Relaxed surfaces of Mg2NiB6 (Pbam)

Miller indices refer to the conventional cell with roughly a = 8.8 Å, b = 11.1 Å, c = 3.2 Å. A slab's termination, or an adsorbate's site, needn't be the most stable one. Unless it was free, the lattice is the bulk crystal's, which may come from another functional.

A (001) slab (72 B, 24 Mg and 12 Ni atoms), relaxed in RPBE with the first 48 atoms held:
108
Lattice="8.8459 0 0 0 11.17 0 0 0 22.691" pbc="T T F"
Mg 3.887 1.551 5.798
Mg 8.31 4.034 5.798
Mg 0.536 7.136 5.798
Mg 4.959 9.619 5.798
Mg 7.355 0.953 6.065
Ni 1.229 1.995 6.115
Ni 5.652 3.59 6.115
Mg 2.932 4.632 6.065
Mg 5.914 6.538 6.065
Ni 3.194 7.58 6.115
Ni 7.617 9.175 6.115
Mg 1.491 10.217 6.065
B 5.264 0.288 7.527
B 0.841 5.297 7.527
B 8.005 5.873 7.527
B 3.582 10.882 7.527
B 2.252 0.884 7.573
B 5.583 2.01 7.551
B 8.68 2.371 7.632
B 2.611 2.661 7.62
B 7.034 2.924 7.62
B 4.257 3.214 7.632
B 1.16 3.575 7.551
B 6.675 4.701 7.573
B 2.171 6.469 7.573
B 7.686 7.595 7.551
B 4.589 7.956 7.632
B 1.812 8.246 7.62
B 6.235 8.509 7.62
B 0.166 8.799 7.632
B 3.263 9.16 7.551
B 6.594 10.286 7.573
B 0.489 0.727 7.674
B 4.912 4.858 7.674
B 3.933 6.312 7.674
B 8.356 10.443 7.674
Mg 7.255 0.942 9.258
Mg 3.934 1.416 9.258
Ni 1.25 2.029 9.258
Ni 5.673 3.556 9.258
Mg 8.357 4.169 9.258
Mg 2.832 4.643 9.258
Mg 6.014 6.527 9.258
Mg 0.489 7.001 9.258
Ni 3.173 7.614 9.258
Ni 7.596 9.141 9.258
Mg 4.912 9.754 9.258
Mg 1.591 10.228 9.258
B 5.271 0.289 10.916
B 0.493 0.736 10.906
B 2.244 0.891 10.925
B 5.596 2.018 10.93
B 8.692 2.362 10.909
B 2.616 2.655 10.908
B 7.039 2.93 10.908
B 4.269 3.223 10.909
B 1.173 3.567 10.93
B 6.667 4.694 10.925
B 4.916 4.849 10.906
B 0.848 5.296 10.916
B 7.997 5.874 10.916
B 3.93 6.321 10.906
B 2.179 6.476 10.925
B 7.673 7.603 10.93
B 4.577 7.947 10.909
B 1.807 8.24 10.908
B 6.23 8.515 10.908
B 0.154 8.808 10.909
B 3.25 9.152 10.93
B 6.602 10.279 10.925
B 8.353 10.434 10.906
B 3.575 10.881 10.916
Ni 1.264 2.035 12.506
Ni 5.687 3.55 12.506
Ni 3.159 7.62 12.506
Ni 7.582 9.135 12.506
Mg 7.277 0.934 12.697
Mg 3.947 1.444 12.657
Mg 8.37 4.141 12.657
Mg 2.854 4.652 12.697
Mg 5.992 6.519 12.697
Mg 0.476 7.029 12.657
Mg 4.899 9.726 12.657
Mg 1.569 10.237 12.697
B 0.493 0.701 14.162
B 8.769 2.331 14.207
B 4.346 3.254 14.207
B 4.916 4.884 14.162
B 3.93 6.286 14.162
B 4.5 7.916 14.207
B 0.077 8.839 14.207
B 8.353 10.469 14.162
B 2.213 0.998 14.309
B 5.694 1.995 14.303
B 2.695 2.684 14.285
B 7.118 2.901 14.285
B 1.271 3.59 14.303
B 6.636 4.587 14.309
B 2.21 6.583 14.309
B 7.575 7.58 14.303
B 1.728 8.269 14.285
B 6.151 8.486 14.285
B 3.152 9.176 14.303
B 6.633 10.172 14.309
B 5.25 0.307 14.374
B 0.827 5.278 14.374
B 8.019 5.892 14.374
B 3.596 10.863 14.374

A (001) slab with C added as an adsorbate (72 B, 1 C, 24 Mg and 12 Ni atoms), relaxed in RPBE with the first 48 atoms held:
109
Lattice="8.8459 0 0 0 11.17 0 0 0 22.691" pbc="T T F"
Mg 3.887 1.551 5.798
Mg 8.31 4.034 5.798
Mg 0.536 7.136 5.798
Mg 4.959 9.619 5.798
Mg 7.355 0.953 6.065
Ni 1.229 1.995 6.115
Ni 5.652 3.59 6.115
Mg 2.932 4.632 6.065
Mg 5.914 6.538 6.065
Ni 3.194 7.58 6.115
Ni 7.617 9.175 6.115
Mg 1.491 10.217 6.065
B 5.264 0.288 7.527
B 0.841 5.297 7.527
B 8.005 5.873 7.527
B 3.582 10.882 7.527
B 2.252 0.884 7.573
B 5.583 2.01 7.551
B 8.68 2.371 7.632
B 2.611 2.661 7.62
B 7.034 2.924 7.62
B 4.257 3.214 7.632
B 1.16 3.575 7.551
B 6.675 4.701 7.573
B 2.171 6.469 7.573
B 7.686 7.595 7.551
B 4.589 7.956 7.632
B 1.812 8.246 7.62
B 6.235 8.509 7.62
B 0.166 8.799 7.632
B 3.263 9.16 7.551
B 6.594 10.286 7.573
B 0.489 0.727 7.674
B 4.912 4.858 7.674
B 3.933 6.312 7.674
B 8.356 10.443 7.674
Mg 7.255 0.942 9.258
Mg 3.934 1.416 9.258
Ni 1.25 2.029 9.258
Ni 5.673 3.556 9.258
Mg 8.357 4.169 9.258
Mg 2.832 4.643 9.258
Mg 6.014 6.527 9.258
Mg 0.489 7.001 9.258
Ni 3.173 7.614 9.258
Ni 7.596 9.141 9.258
Mg 4.912 9.754 9.258
Mg 1.591 10.228 9.258
B 5.267 0.283 10.905
B 0.497 0.735 10.917
B 2.243 0.884 10.938
B 5.592 2.014 10.914
B 8.702 2.371 10.928
B 2.609 2.654 10.929
B 7.033 2.926 10.916
B 4.274 3.22 10.917
B 1.17 3.572 10.94
B 6.661 4.704 10.922
B 4.92 4.852 10.896
B 0.85 5.305 10.92
B 7.999 5.879 10.911
B 3.933 6.322 10.896
B 2.184 6.481 10.926
B 7.677 7.609 10.931
B 4.58 7.943 10.903
B 1.811 8.244 10.905
B 6.232 8.52 10.908
B 0.149 8.807 10.91
B 3.254 9.149 10.922
B 6.6 10.279 10.918
B 8.35 10.436 10.911
B 3.582 10.877 10.916
Ni 5.686 3.539 12.495
Ni 3.17 7.618 12.503
Ni 7.568 9.154 12.522
Mg 3.975 1.409 12.638
Ni 1.27 2.028 12.568
Mg 8.347 4.203 12.633
Mg 1.589 10.171 12.644
Mg 7.218 0.948 12.66
Mg 2.881 4.687 12.656
Mg 5.983 6.522 12.714
Mg 0.487 7.018 12.658
Mg 4.894 9.72 12.66
B 0.465 0.711 14.193
B 8.665 2.395 14.202
B 2.662 2.698 14.247
B 4.911 4.852 14.169
B 3.953 6.288 14.161
B 4.564 7.966 14.25
B 1.725 8.282 14.216
B 0.148 8.862 14.179
B 2.258 0.835 14.337
B 5.603 2.049 14.328
B 7.038 2.923 14.259
B 4.311 3.214 14.254
B 6.646 4.631 14.287
B 2.263 6.624 14.309
B 7.646 7.619 14.344
B 6.208 8.453 14.285
B 3.239 9.068 14.349
B 6.597 10.345 14.311
B 8.295 10.416 14.267
B 5.219 0.21 14.367
B 1.189 3.642 14.357
B 0.825 5.332 14.417
B 8.022 5.9 14.371
B 3.559 10.885 14.397
C 1.272 2.041 14.698

A (001) slab (72 B, 24 Mg and 12 Ni atoms), relaxed in RPBE with the first 48 atoms held:
108
Lattice="8.8459 0 0 0 11.17 0 0 0 22.691" pbc="T T F"
Mg 3.887 1.551 5.798
Mg 8.31 4.034 5.798
Mg 0.536 7.136 5.798
Mg 4.959 9.619 5.798
Mg 7.355 0.953 6.065
Ni 1.229 1.995 6.115
Ni 5.652 3.59 6.115
Mg 2.932 4.632 6.065
Mg 5.914 6.538 6.065
Ni 3.194 7.58 6.115
Ni 7.617 9.175 6.115
Mg 1.491 10.217 6.065
B 5.264 0.288 7.527
B 0.841 5.297 7.527
B 8.005 5.873 7.527
B 3.582 10.882 7.527
B 2.252 0.884 7.573
B 5.583 2.01 7.551
B 8.68 2.371 7.632
B 2.611 2.661 7.62
B 7.034 2.924 7.62
B 4.257 3.214 7.632
B 1.16 3.575 7.551
B 6.675 4.701 7.573
B 2.171 6.469 7.573
B 7.686 7.595 7.551
B 4.589 7.956 7.632
B 1.812 8.246 7.62
B 6.235 8.509 7.62
B 0.166 8.799 7.632
B 3.263 9.16 7.551
B 6.594 10.286 7.573
B 0.489 0.727 7.674
B 4.912 4.858 7.674
B 3.933 6.312 7.674
B 8.356 10.443 7.674
Mg 7.255 0.942 9.258
Mg 3.934 1.416 9.258
Ni 1.25 2.029 9.258
Ni 5.673 3.556 9.258
Mg 8.357 4.169 9.258
Mg 2.832 4.643 9.258
Mg 6.014 6.527 9.258
Mg 0.489 7.001 9.258
Ni 3.173 7.614 9.258
Ni 7.596 9.141 9.258
Mg 4.912 9.754 9.258
Mg 1.591 10.228 9.258
B 5.266 0.286 10.886
B 0.487 0.728 10.911
B 2.221 0.886 10.928
B 5.583 2.008 10.915
B 8.695 2.356 10.935
B 2.6 2.654 10.909
B 7.015 2.921 10.923
B 4.273 3.207 10.88
B 6.649 4.7 10.926
B 4.92 4.858 10.893
B 7.996 5.886 10.941
B 3.928 6.334 10.904
B 7.685 7.604 10.935
B 4.578 7.963 10.891
B 1.815 8.24 10.93
B 6.239 8.516 10.895
B 0.15 8.804 10.92
B 3.255 9.158 10.909
B 6.606 10.286 10.908
B 8.341 10.438 10.905
B 3.573 10.882 10.899
B 1.169 3.561 10.967
B 0.861 5.305 10.988
B 2.18 6.481 10.97
Ni 5.618 3.537 12.518
Mg 8.343 4.137 12.502
Mg 2.919 4.589 12.499
Ni 3.197 7.647 12.519
Ni 7.576 9.118 12.507
Mg 3.92 1.411 12.599
Ni 1.232 2.02 12.573
Mg 5.99 6.595 12.615
Mg 4.917 9.772 12.614
Mg 1.511 10.226 12.619
Mg 7.195 0.946 12.722
Mg 0.532 7.031 12.728
B 4.726 4.877 14.134
B 3.996 6.374 14.134
B 6.418 4.683 14.206
B 5.208 0.284 14.287
B 0.419 0.737 14.263
B 2.168 0.855 14.3
B 2.673 2.571 14.302
B 6.866 2.973 14.318
B 4.181 3.276 14.268
B 7.694 7.57 14.35
B 4.583 8.039 14.264
B 6.265 8.542 14.3
B 0.093 8.834 14.272
B 6.545 10.287 14.28
B 8.254 10.446 14.259
B 3.529 10.924 14.323
B 5.448 2.011 14.353
B 8.539 2.539 14.407
B 7.701 5.854 14.43
B 1.719 8.468 14.352
B 3.303 9.19 14.358
B 3.035 7.565 14.717
B 1.206 2.121 14.826
B 7.907 4.246 14.782
